Relaxed structures: P42/mnm MgF2(110) on Pm-3m SrTiO3(100)

4 cells of MgF2(110) on 5 of SrTiO3(100), with [1-1-2] along [012]; the film is strained by +1.9% and −4.9% in the plane and −0.2% along its normal. The learned potential PET-MAD placed the film on the substrate, for up to three pairs of terminations. DFT then relaxed up to 6 Å on each side of the interface, with the rest of the substrate held and the rest of the film rigid, and the same atoms of each slab alone.

The strained slab of P42/mnm MgF2(110) alone (96 F and 48 Mg atoms), relaxed in r2SCAN+rVV10:
144
Lattice="3.902 7.804 0 -7.804 3.902 0 0 0 32" pbc="T T F"
F 0.313 3.976 6.564
F -6.46 4.97 6.574
F -0.61 6.92 6.573
F -1.636 9.83 6.565
F -1.244 1.818 7.505
F -2.228 4.767 7.505
F -3.196 7.671 7.505
F -4.178 10.62 7.505
Mg 0.6 2.446 7.671
Mg -6.228 3.421 7.671
Mg -0.376 5.372 7.67
Mg -1.351 8.299 7.67
Mg -2.798 2.939 7.974
F -4.422 4.007 8.043
Mg -3.809 5.853 7.966
F 1.431 5.958 8.04
F -5.407 6.963 8.041
Mg 2.044 7.804 7.966
Mg -4.748 8.792 7.974
F 0.446 8.913 8.041
F -0.077 3.846 9.085
F -6.886 4.828 9.087
F -1.032 6.779 9.086
F -2.028 9.699 9.085
F -2.7 2.971 9.879
F -3.686 5.894 9.873
F 2.167 7.845 9.873
F -4.651 8.824 9.879
F -5.072 3.804 11.027
F 0.781 5.755 11.028
F -6.049 6.734 11.027
F -0.196 8.686 11.027
Mg 0.1 3.904 11.062
Mg -6.724 4.881 11.063
Mg -0.872 6.832 11.063
Mg -1.851 9.758 11.062
Mg -2.313 1.474 11.16
F -0.534 2.065 11.19
Mg -3.289 4.401 11.16
F -1.511 4.996 11.19
Mg 2.564 6.352 11.16
Mg -4.264 7.327 11.16
F -2.485 7.918 11.19
F -3.462 10.848 11.19
F -2.826 2.929 12.4
F -3.802 5.855 12.4
F 2.051 7.806 12.4
F -4.777 8.782 12.4
F 0.104 3.906 13.09
F -6.725 4.882 13.09
F -0.872 6.833 13.09
F -1.847 9.759 13.09
F -1.192 1.845 14.361
Mg 0.59 2.442 14.363
Mg -2.825 2.93 14.364
Mg -6.239 3.418 14.363
F -4.457 4.014 14.366
F -2.167 4.772 14.361
Mg -0.386 5.369 14.363
Mg -3.8 5.856 14.364
F 1.396 5.965 14.366
F -5.433 6.941 14.366
F -3.143 7.698 14.361
Mg 2.053 7.807 14.364
Mg -1.361 8.295 14.363
Mg -4.776 8.783 14.364
F 0.42 8.892 14.366
F -4.118 10.625 14.361
F 0.1 3.904 15.637
F -6.728 4.88 15.637
F -0.875 6.831 15.637
F -1.851 9.757 15.637
F -2.823 2.931 16.327
F -3.798 5.857 16.327
F 2.055 7.808 16.327
F -4.774 8.784 16.327
Mg -2.337 1.467 17.6
F -0.556 2.063 17.603
F -5.094 3.796 17.598
Mg 0.102 3.905 17.6
Mg -3.312 4.393 17.6
Mg -6.727 4.881 17.6
F -1.531 4.99 17.603
F 0.759 5.747 17.598
Mg 2.541 6.344 17.6
F -6.069 6.723 17.598
Mg -0.874 6.832 17.6
Mg -4.288 7.32 17.6
F -2.507 7.916 17.603
F -0.216 8.674 17.598
Mg -1.849 9.758 17.6
F -3.482 10.843 17.603
F -2.826 2.929 18.873
F -3.802 5.855 18.873
F 2.051 7.806 18.873
F -4.777 8.782 18.873
F 0.104 3.906 19.563
F -6.725 4.882 19.563
F -0.872 6.833 19.563
F -1.847 9.759 19.563
Mg 0.589 2.442 20.796
Mg -6.239 3.418 20.796
Mg -0.386 5.369 20.796
Mg -1.362 8.296 20.796
F -1.189 1.849 20.854
Mg -2.826 2.929 20.896
F -4.461 4.01 20.853
F -2.164 4.775 20.854
Mg -3.801 5.856 20.896
F 1.392 5.961 20.853
F -5.436 6.936 20.853
F -3.14 7.702 20.854
Mg 2.052 7.807 20.896
Mg -4.777 8.782 20.896
F 0.417 8.887 20.853
F -4.115 10.628 20.854
F 0.105 3.906 22.09
F -6.724 4.882 22.09
F -0.871 6.833 22.09
F -1.846 9.759 22.09
F -2.828 2.93 22.869
F -3.804 5.856 22.869
F 2.049 7.807 22.869
F -4.779 8.783 22.869
Mg 0.101 3.906 23.987
Mg -6.728 4.882 23.987
Mg -0.875 6.833 23.987
Mg -1.85 9.759 23.987
F -0.519 2.073 24.205
F -5.131 3.788 24.226
F -1.495 4.999 24.205
F 0.722 5.739 24.226
F -6.107 6.715 24.226
F -2.47 7.926 24.205
F -0.254 8.666 24.226
F -3.446 10.852 24.205
Mg -2.338 1.47 24.294
Mg -3.313 4.397 24.294
Mg 2.54 6.348 24.294
Mg -4.289 7.323 24.294
F -2.821 2.934 25.427
F -3.797 5.86 25.427
F 2.056 7.811 25.427
F -4.772 8.787 25.427

The interface (96 F, 48 Mg, 75 O, 25 Sr and 25 Ti atoms), relaxed in r2SCAN+rVV10:
269
Lattice="3.902 7.804 0 -7.804 3.902 0 0 0 51.84" pbc="T T F"
O -3.856 1.98 6.79
O 0.046 1.979 6.79
O -5.815 3.937 6.784
O -1.913 3.937 6.784
O -3.856 5.881 6.79
O 0.046 5.881 6.79
O -5.815 7.839 6.784
O -1.913 7.839 6.784
O 1.989 7.839 6.784
O -3.856 9.783 6.79
Ti -2.012 1.904 6.878
Ti -5.914 5.806 6.878
Ti -2.012 5.806 6.878
Ti 1.89 5.806 6.878
Ti -2.012 9.708 6.878
Sr -3.937 3.886 8.618
Sr -0.035 3.886 8.618
Sr -3.937 7.787 8.618
Sr -0.035 7.787 8.618
Sr 3.867 7.787 8.618
O -1.932 1.957 8.718
O -5.834 5.859 8.718
O -1.932 5.859 8.718
O 1.97 5.859 8.718
O -1.932 9.761 8.718
Ti -1.994 1.948 10.686
O -3.88 1.952 10.668
O 0.022 1.952 10.668
O -5.825 3.902 10.669
O -1.923 3.902 10.669
Ti -5.896 5.85 10.686
Ti -1.994 5.85 10.686
Ti 1.908 5.85 10.686
O -3.88 5.854 10.668
O 0.022 5.854 10.668
O -5.825 7.804 10.669
O -1.923 7.804 10.669
O 1.979 7.804 10.669
O -3.88 9.756 10.668
Ti -1.994 9.752 10.686
Sr 0 0 12.608
O -1.951 1.951 12.608
Sr -3.902 3.902 12.608
Sr 0 3.902 12.608
O -5.853 5.853 12.608
O -1.951 5.853 12.608
O 1.951 5.853 12.608
Sr -3.902 7.804 12.608
Sr 0 7.804 12.608
O -1.951 9.755 12.608
O -3.902 1.951 14.559
Ti -1.951 1.951 14.559
O 0 1.951 14.559
O -5.853 3.902 14.559
O -1.951 3.902 14.559
O 1.951 3.902 14.559
Ti -5.853 5.853 14.559
O -3.902 5.853 14.559
Ti -1.951 5.853 14.559
O 0 5.853 14.559
Ti 1.951 5.853 14.559
O -1.951 7.804 14.559
O 1.951 7.804 14.559
O -3.902 9.755 14.559
Ti -1.951 9.755 14.559
Sr 0 0 16.51
O -1.951 1.951 16.51
Sr -3.902 3.902 16.51
Sr 0 3.902 16.51
O -5.853 5.853 16.51
O -1.951 5.853 16.51
O 1.951 5.853 16.51
Sr -3.902 7.804 16.51
Sr 0 7.804 16.51
O -1.951 9.755 16.51
O -3.902 1.951 18.461
Ti -1.951 1.951 18.461
O 0 1.951 18.461
O -5.853 3.902 18.461
O -1.951 3.902 18.461
O 1.951 3.902 18.461
Ti -5.853 5.853 18.461
O -3.902 5.853 18.461
Ti -1.951 5.853 18.461
O 0 5.853 18.461
Ti 1.951 5.853 18.461
O -1.951 7.804 18.461
O 1.951 7.804 18.461
O -3.902 9.755 18.461
Ti -1.951 9.755 18.461
Sr -0.001 0.012 20.367
O -2.021 1.978 20.377
Sr -3.909 3.897 20.38
Sr 0.01 3.88 20.367
O -5.784 5.823 20.378
O -1.975 5.882 20.438
O 1.957 5.852 20.399
Sr -3.92 7.791 20.375
Sr 0.02 7.826 20.378
O -1.933 9.727 20.437
O 0.002 1.947 22.167
O 0.003 5.855 22.343
O -5.848 7.792 22.34
O 1.95 7.813 22.342
Ti -1.923 1.973 22.406
O -5.85 3.853 22.362
O -1.947 3.948 22.356
Ti -5.878 5.827 22.414
Ti 1.957 5.849 22.364
Ti -1.935 5.857 22.37
O -1.953 7.801 22.395
O -3.904 9.752 22.353
Ti -1.962 9.75 22.389
O -3.882 5.841 22.473
O -0.016 9.758 22.46
Sr 0.058 3.903 24.123
Sr -3.914 7.748 24.14
Sr 0.023 7.837 24.131
Sr 3.833 7.823 24.13
O -1.748 2.065 24.218
Sr -3.885 3.897 24.193
O -6.064 5.743 24.222
O 1.947 5.848 24.267
O -1.802 5.925 24.488
O -2.074 9.677 24.473
F 1.633 7.721 26.009
F -5.539 7.872 26.011
F -3.825 2.422 26.299
F -3.99 5.381 26.293
Mg 1.963 5.847 26.262
Mg -1.808 6.133 26.471
Mg -2.064 9.486 26.457
F 0.13 5.177 26.637
F -4.007 10.439 26.61
F -3.121 7.715 26.747
F -0.76 7.899 26.777
F -1.152 1.745 27.363
F -5.791 3.48 27.36
F -2.011 4.331 27.358
F -6.626 6.072 27.44
Mg -4.814 6.835 27.464
Mg 0.937 8.779 27.461
Mg -0.269 3.49 27.649
Mg -3.903 3.906 27.649
Mg -7.546 4.302 27.671
F 1.676 7.434 28.639
F -5.416 8.238 28.638
F -3.451 2.379 28.773
F -4.278 5.447 28.775
F -1.431 6.323 29.335
F -2.369 9.313 29.349
F -0.383 3.447 29.498
F -7.33 4.383 29.51
Mg 1.548 7.33 30.641
Mg -1.894 7.818 30.553
Mg -5.327 8.313 30.634
F -1.732 1.395 30.7
Mg -3.386 2.432 30.744
F -4.994 3.568 30.677
F -2.698 4.271 30.678
Mg -0.936 4.954 30.701
Mg -4.305 5.406 30.745
F 0.86 5.507 30.672
F -5.96 6.448 30.693
F -3.684 7.253 30.689
F -0.101 8.382 30.68
F -4.646 10.135 30.687
Mg -2.851 10.686 30.707
Mg 0.058 1.968 30.802
F -0.427 3.431 31.987
F -7.256 4.406 31.987
F -1.403 6.357 31.987
F -2.378 9.284 31.987
F -3.35 2.457 32.677
F -4.326 5.383 32.677
F 1.527 7.334 32.677
F -5.301 8.31 32.677
F -5.621 3.322 33.948
F 0.231 5.274 33.948
F -6.597 6.249 33.948
F -0.744 8.2 33.948
F -1.083 1.59 33.953
Mg -0.426 3.432 33.95
Mg -3.84 3.919 33.95
Mg -7.254 4.407 33.95
F -2.059 4.516 33.953
Mg 2.013 5.87 33.95
Mg -1.401 6.358 33.95
Mg -4.815 6.846 33.95
F -3.034 7.443 33.953
Mg 1.038 8.797 33.95
Mg -2.377 9.285 33.95
F -4.01 10.369 33.953
F -3.354 2.455 35.224
F -4.329 5.382 35.224
F 1.524 7.333 35.224
F -5.305 8.308 35.224
F -0.424 3.432 35.914
F -7.252 4.408 35.914
F -1.399 6.359 35.914
F -2.375 9.285 35.914
F -1.719 1.371 37.184
Mg 0.062 1.969 37.187
Mg -3.352 2.456 37.187
F -4.985 3.541 37.19
F -2.695 4.298 37.184
Mg -0.913 4.895 37.187
Mg -4.328 5.383 37.187
F 0.868 5.492 37.19
F -5.961 6.467 37.19
F -3.67 7.224 37.184
Mg 1.525 7.334 37.187
Mg -1.889 7.821 37.187
Mg -5.303 8.309 37.187
F -0.108 8.418 37.19
F -4.646 10.151 37.184
Mg -2.864 10.748 37.187
F -0.427 3.431 38.46
F -7.256 4.406 38.46
F -1.403 6.357 38.46
F -2.378 9.284 38.46
F -3.35 2.457 39.15
F -4.326 5.383 39.15
F 1.527 7.334 39.15
F -5.301 8.31 39.15
F -1.087 1.585 40.44
F -5.618 3.326 40.441
Mg -3.84 3.92 40.383
F -2.062 4.511 40.44
F 0.235 5.277 40.441
Mg 2.013 5.871 40.383
F -6.594 6.253 40.441
Mg -4.816 6.846 40.383
F -3.038 7.438 40.44
F -0.741 8.204 40.441
Mg 1.037 8.797 40.383
F -4.013 10.364 40.44
Mg -0.427 3.431 40.483
Mg -7.255 4.407 40.483
Mg -1.402 6.358 40.483
Mg -2.378 9.284 40.483
F -3.349 2.457 41.677
F -4.325 5.383 41.677
F 1.528 7.334 41.677
F -5.3 8.31 41.677
F -0.429 3.432 42.456
F -7.258 4.407 42.456
F -1.405 6.358 42.456
F -2.38 9.284 42.456
Mg -3.353 2.457 43.574
Mg -4.329 5.383 43.574
Mg 1.524 7.334 43.574
Mg -5.304 8.31 43.574
F -1.757 1.363 43.813
F -4.949 3.55 43.792
F -2.732 4.29 43.813
F 0.904 5.501 43.792
F 3.121 6.241 43.813
F -5.924 6.476 43.792
F -3.708 7.216 43.813
F -0.071 8.428 43.792
Mg 0.061 1.972 43.881
Mg -0.915 4.898 43.881
Mg -1.89 7.825 43.881
Mg -2.865 10.751 43.881
F -0.423 3.436 45.014
F -7.251 4.411 45.014
F -1.398 6.362 45.014
F -2.374 9.289 45.014
